Relaxed structures: Fm-3m NaCl(100) on Ibam SiS2(010)

10 cells of NaCl(100) on 5 of SiS2(010), with [021] along [10-2]; the film is strained by +0.5% and −0.5% in the plane and +0.2% along its normal. The learned potential PET-MAD placed the film on the substrate, for up to three pairs of terminations. DFT then relaxed up to 6 Å on each side of the interface, with the rest of the substrate held and the rest of the film rigid, and the same atoms of each slab alone.

The interface (70 Cl, 70 Na, 80 S and 40 Si atoms), relaxed in r2SCAN+rVV10:
260
Lattice="-11.0491 5.5796 0 -5.5245 -11.1591 0 0 0 50.4" pbc="T T F"
S -8.289 -9.513 6.861
S -11.052 -7.218 6.864
S -5.527 -7.218 6.864
S -13.813 -3.933 6.861
S -8.289 -3.933 6.861
S -2.764 -3.933 6.861
S -11.052 -1.639 6.864
S -5.527 -1.639 6.864
S -8.289 1.646 6.861
S -11.052 3.941 6.864
Si -9.671 -8.367 8.014
Si -6.908 -8.366 8.014
Si -4.146 -8.367 8.014
Si -12.433 -2.786 8.014
Si -9.671 -2.788 8.014
Si -6.908 -2.786 8.014
Si -4.146 -2.788 8.014
Si -1.384 -2.786 8.014
Si -9.671 2.792 8.014
Si -6.908 2.793 8.014
S -5.527 -9.528 9.15
S -8.29 -7.212 9.156
S -11.052 -3.949 9.15
S -5.527 -3.949 9.15
S -13.814 -1.632 9.156
S -8.29 -1.632 9.156
S -2.765 -1.632 9.156
S -11.051 1.631 9.15
S -5.527 1.631 9.15
S -8.29 3.947 9.156
S -11.049 -6.747 11.724
S -5.524 -6.747 11.724
S -13.811 -4.412 11.724
S -8.287 -4.412 11.724
S -2.762 -4.412 11.724
S -11.049 -1.167 11.724
S -5.524 -1.167 11.724
S -8.287 1.167 11.724
S -2.762 1.167 11.724
S -11.049 4.412 11.724
Si -15.193 -5.579 12.853
Si -12.43 -5.579 12.853
Si -9.668 -5.58 12.853
Si -6.906 -5.579 12.853
Si -4.143 -5.58 12.853
Si -12.43 0 12.853
Si -9.668 0 12.853
Si -6.906 0 12.853
Si -4.143 0 12.853
Si -1.381 0 12.853
S -5.525 -9.992 13.981
S -13.811 -6.747 13.981
S -8.287 -6.747 13.981
S -11.049 -4.412 13.981
S -5.525 -4.412 13.981
S -13.811 -1.167 13.981
S -8.287 -1.167 13.981
S -2.762 -1.167 13.981
S -11.049 1.167 13.981
S -5.524 1.167 13.981
S -8.287 -9.537 16.471
S -11.049 -7.202 16.471
S -5.525 -7.202 16.471
S -13.811 -3.957 16.471
S -8.287 -3.957 16.471
S -2.762 -3.957 16.471
S -11.049 -1.623 16.471
S -5.524 -1.622 16.471
S -8.287 1.623 16.471
S -11.049 3.957 16.471
Si -9.668 -8.369 17.599
Si -6.906 -8.369 17.599
Si -4.143 -8.369 17.599
Si -12.43 -2.79 17.599
Si -9.668 -2.79 17.599
Si -6.906 -2.79 17.599
Si -4.143 -2.79 17.599
Si -1.381 -2.79 17.599
Si -9.668 2.79 17.599
Si -6.906 2.79 17.599
S -5.524 -9.537 18.728
S -8.287 -7.202 18.728
S -11.049 -3.957 18.728
S -5.524 -3.957 18.728
S -13.811 -1.623 18.728
S -8.287 -1.623 18.728
S -2.762 -1.622 18.728
S -11.049 1.623 18.728
S -5.524 1.622 18.728
S -8.287 3.957 18.728
S -5.476 -6.651 21.235
S -13.766 -4.456 21.24
S -8.351 -4.423 21.234
S -5.463 -1.141 21.229
S -8.329 1.101 21.222
S -11.112 4.41 21.245
S -11.024 -6.811 21.279
S -2.688 -4.327 21.318
S -11.124 -1.202 21.343
S -2.776 1.216 21.308
Si -15.192 -5.611 22.327
Si -6.898 -5.516 22.345
Si -6.912 -0.038 22.335
Si -12.435 -5.663 22.394
Si -9.661 -5.626 22.415
Si -4.146 -5.449 22.396
Si -9.664 -0.071 22.409
Si -4.153 0.039 22.435
Si -1.377 0.046 22.413
Si -12.433 0.033 22.497
S -13.86 -6.849 23.441
S -5.572 -4.262 23.444
S -5.457 -9.968 23.47
S -8.207 -6.714 23.527
S -8.245 -1.248 23.471
S -11.072 -4.54 23.594
S -2.755 -1.074 23.612
S -10.97 1.097 23.636
S -5.603 1.128 23.55
S -13.897 -1 23.651
Cl -5.52 -6.426 26.707
Cl -4.98 -2.484 26.701
Cl -8.29 1.969 26.663
Cl -12.176 2.541 26.734
Cl -9.405 -5.844 26.83
Cl -13.275 -5.268 26.777
Na -3.312 -4.746 26.81
Na -7.176 -4.185 26.842
Cl -8.855 -1.97 26.816
Cl -12.676 -1.406 26.828
Na -2.777 -0.803 26.829
Na -6.635 -0.257 26.796
Na -10.501 0.291 26.807
Cl -4.403 1.444 26.807
Na -9.956 4.211 26.839
Cl -6.1 -10.302 26.862
Na -7.739 -8.061 26.879
Na -11.615 -7.505 26.866
Na -11.051 -3.634 26.878
Na -14.921 -3.059 26.881
Na -4.981 -2.489 29.547
Na -8.294 1.963 29.544
Na -6.09 -10.311 29.605
Cl -7.736 -8.064 29.616
Cl -11.621 -7.519 29.599
Na -5.527 -6.402 29.562
Na -9.4 -5.841 29.597
Na -13.271 -5.281 29.581
Cl -3.326 -4.725 29.571
Cl -7.175 -4.172 29.59
Cl -11.057 -3.617 29.62
Cl -14.923 -3.047 29.611
Na -8.847 -1.939 29.582
Na -12.703 -1.376 29.592
Cl -2.777 -0.828 29.594
Cl -6.637 -0.259 29.569
Cl -10.498 0.307 29.579
Na -4.422 1.414 29.584
Na -12.166 2.528 29.556
Cl -9.947 4.19 29.587
Cl -6.084 -10.306 32.374
Na -7.741 -8.074 32.374
Na -11.608 -7.516 32.374
Cl -5.531 -6.4 32.374
Cl -9.399 -5.842 32.374
Cl -13.266 -5.284 32.374
Na -3.321 -4.726 32.374
Na -7.189 -4.168 32.374
Na -11.056 -3.61 32.374
Na -14.923 -3.052 32.374
Cl -4.979 -2.494 32.374
Cl -8.846 -1.936 32.374
Cl -12.713 -1.378 32.374
Na -2.769 -0.82 32.374
Na -6.636 -0.263 32.374
Na -10.503 0.296 32.374
Cl -4.426 1.411 32.374
Cl -8.294 1.969 32.374
Cl -12.161 2.527 32.374
Na -9.951 4.201 32.374
Na -6.084 -10.306 35.156
Cl -7.741 -8.074 35.156
Cl -11.608 -7.516 35.156
Na -5.531 -6.4 35.156
Na -9.399 -5.842 35.156
Na -13.266 -5.284 35.156
Cl -3.321 -4.726 35.156
Cl -7.189 -4.168 35.156
Cl -11.056 -3.61 35.156
Cl -14.923 -3.052 35.156
Na -4.979 -2.494 35.156
Na -8.846 -1.936 35.156
Na -12.713 -1.378 35.156
Cl -2.769 -0.82 35.156
Cl -6.636 -0.263 35.156
Cl -10.503 0.296 35.156
Na -4.426 1.411 35.156
Na -8.294 1.969 35.156
Na -12.161 2.527 35.156
Cl -9.951 4.201 35.156
Cl -6.084 -10.306 37.938
Na -7.741 -8.074 37.938
Na -11.608 -7.516 37.938
Cl -5.531 -6.4 37.938
Cl -9.399 -5.842 37.938
Cl -13.266 -5.284 37.938
Na -3.321 -4.726 37.938
Na -7.189 -4.168 37.938
Na -11.056 -3.61 37.938
Na -14.923 -3.052 37.938
Cl -4.979 -2.494 37.938
Cl -8.846 -1.936 37.938
Cl -12.713 -1.378 37.938
Na -2.769 -0.82 37.938
Na -6.636 -0.263 37.938
Na -10.503 0.296 37.938
Cl -4.426 1.411 37.938
Cl -8.294 1.969 37.938
Cl -12.161 2.527 37.938
Na -9.951 4.201 37.938
Na -6.073 -10.3 40.738
Cl -7.739 -8.073 40.706
Cl -11.606 -7.515 40.706
Na -5.521 -6.394 40.738
Na -9.388 -5.836 40.738
Na -13.255 -5.278 40.738
Cl -3.319 -4.726 40.706
Cl -7.186 -4.168 40.706
Cl -11.054 -3.61 40.706
Cl -14.921 -3.052 40.706
Na -4.968 -2.489 40.738
Na -8.836 -1.931 40.738
Na -12.703 -1.373 40.738
Cl -2.767 -0.82 40.706
Cl -6.634 -0.262 40.706
Cl -10.501 0.296 40.706
Na -4.416 1.417 40.738
Na -8.283 1.975 40.738
Na -12.15 2.533 40.738
Cl -9.949 4.201 40.706
Na -7.739 -8.073 43.447
Na -11.606 -7.515 43.447
Na -3.319 -4.726 43.447
Na -7.186 -4.168 43.447
Na -11.053 -3.61 43.447
Na -14.921 -3.052 43.447
Na -2.767 -0.82 43.447
Na -6.634 -0.262 43.447
Na -10.501 0.296 43.447
Na -9.948 4.202 43.447
Cl -6.082 -10.307 43.553
Cl -5.529 -6.401 43.553
Cl -9.396 -5.843 43.553
Cl -13.263 -5.285 43.553
Cl -4.977 -2.495 43.553
Cl -8.844 -1.937 43.553
Cl -12.711 -1.379 43.553
Cl -4.424 1.41 43.553
Cl -8.291 1.968 43.553
Cl -12.159 2.526 43.553

The strained slab of Fm-3m NaCl(100) alone (70 Cl and 70 Na atoms), relaxed in r2SCAN+rVV10:
140
Lattice="-11.0491 5.5796 0 -5.5245 -11.1591 0 0 0 30.24" pbc="T T F"
Cl -6.083 -10.299 6.73
Cl -5.529 -6.394 6.73
Cl -9.396 -5.838 6.729
Cl -13.265 -5.278 6.724
Cl -4.977 -2.488 6.729
Cl -8.845 -1.932 6.73
Cl -12.711 -1.373 6.726
Cl -4.426 1.418 6.73
Cl -8.293 1.974 6.728
Cl -12.159 2.532 6.73
Na -7.739 -8.069 6.836
Na -11.608 -7.51 6.835
Na -3.319 -4.719 6.835
Na -7.188 -4.163 6.837
Na -11.054 -3.604 6.835
Na -14.921 -3.046 6.833
Na -2.768 -0.815 6.837
Na -6.635 -0.257 6.834
Na -10.501 0.299 6.836
Na -9.95 4.207 6.834
Na -6.084 -10.303 9.533
Na -5.531 -6.398 9.535
Na -9.398 -5.837 9.532
Na -13.269 -5.274 9.528
Na -4.979 -2.49 9.533
Na -8.846 -1.933 9.532
Na -12.713 -1.375 9.533
Na -4.429 1.419 9.534
Na -8.294 1.974 9.532
Na -12.162 2.531 9.533
Cl -7.741 -8.069 9.57
Cl -11.612 -7.509 9.569
Cl -3.323 -4.723 9.57
Cl -7.189 -4.163 9.57
Cl -11.056 -3.606 9.569
Cl -14.921 -3.053 9.57
Cl -2.769 -0.817 9.571
Cl -6.636 -0.257 9.57
Cl -10.504 0.299 9.569
Cl -9.952 4.205 9.569
Cl -6.085 -10.301 12.337
Na -7.742 -8.069 12.337
Na -11.61 -7.511 12.337
Cl -5.533 -6.395 12.337
Cl -9.4 -5.837 12.337
Cl -13.267 -5.279 12.337
Na -3.323 -4.721 12.337
Na -7.19 -4.163 12.337
Na -11.057 -3.605 12.337
Na -14.924 -3.047 12.337
Cl -4.98 -2.489 12.337
Cl -8.847 -1.931 12.337
Cl -12.714 -1.373 12.337
Na -2.77 -0.815 12.337
Na -6.638 -0.257 12.337
Na -10.505 0.301 12.337
Cl -4.428 1.416 12.337
Cl -8.295 1.974 12.337
Cl -12.162 2.532 12.337
Na -9.952 4.206 12.337
Na -6.085 -10.301 15.119
Cl -7.742 -8.069 15.119
Cl -11.61 -7.511 15.119
Na -5.533 -6.395 15.119
Na -9.4 -5.837 15.119
Na -13.267 -5.279 15.119
Cl -3.323 -4.721 15.119
Cl -7.19 -4.163 15.119
Cl -11.057 -3.605 15.119
Cl -14.924 -3.047 15.119
Na -4.98 -2.489 15.119
Na -8.847 -1.931 15.119
Na -12.714 -1.373 15.119
Cl -2.77 -0.815 15.119
Cl -6.638 -0.257 15.119
Cl -10.505 0.301 15.119
Na -4.428 1.416 15.119
Na -8.295 1.974 15.119
Na -12.162 2.532 15.119
Cl -9.952 4.206 15.119
Cl -6.085 -10.301 17.901
Na -7.742 -8.069 17.901
Na -11.61 -7.511 17.901
Cl -5.533 -6.395 17.901
Cl -9.4 -5.837 17.901
Cl -13.267 -5.279 17.901
Na -3.323 -4.721 17.901
Na -7.19 -4.163 17.901
Na -11.057 -3.605 17.901
Na -14.924 -3.047 17.901
Cl -4.98 -2.489 17.901
Cl -8.847 -1.931 17.901
Cl -12.714 -1.373 17.901
Na -2.77 -0.815 17.901
Na -6.638 -0.257 17.901
Na -10.505 0.301 17.901
Cl -4.428 1.416 17.901
Cl -8.295 1.974 17.901
Cl -12.162 2.532 17.901
Na -9.952 4.206 17.901
Na -6.075 -10.295 20.701
Cl -7.74 -8.068 20.67
Cl -11.607 -7.51 20.67
Na -5.522 -6.389 20.701
Na -9.389 -5.831 20.701
Na -13.257 -5.273 20.701
Cl -3.321 -4.721 20.67
Cl -7.188 -4.163 20.67
Cl -11.055 -3.605 20.67
Cl -14.922 -3.047 20.67
Na -4.97 -2.483 20.701
Na -8.837 -1.925 20.701
Na -12.704 -1.368 20.701
Cl -2.768 -0.815 20.67
Cl -6.635 -0.257 20.67
Cl -10.502 0.301 20.67
Na -4.417 1.422 20.701
Na -8.285 1.98 20.701
Na -12.152 2.538 20.701
Cl -9.95 4.207 20.67
Na -7.74 -8.068 23.41
Na -11.607 -7.51 23.41
Na -3.32 -4.721 23.41
Na -7.187 -4.163 23.41
Na -11.055 -3.605 23.41
Na -14.922 -3.047 23.41
Na -2.768 -0.815 23.41
Na -6.635 -0.257 23.41
Na -10.502 0.301 23.41
Na -9.95 4.207 23.41
Cl -6.083 -10.302 23.516
Cl -5.53 -6.396 23.516
Cl -9.398 -5.838 23.516
Cl -13.265 -5.28 23.516
Cl -4.978 -2.49 23.516
Cl -8.845 -1.932 23.516
Cl -12.712 -1.374 23.516
Cl -4.426 1.415 23.516
Cl -8.293 1.973 23.516
Cl -12.16 2.531 23.516
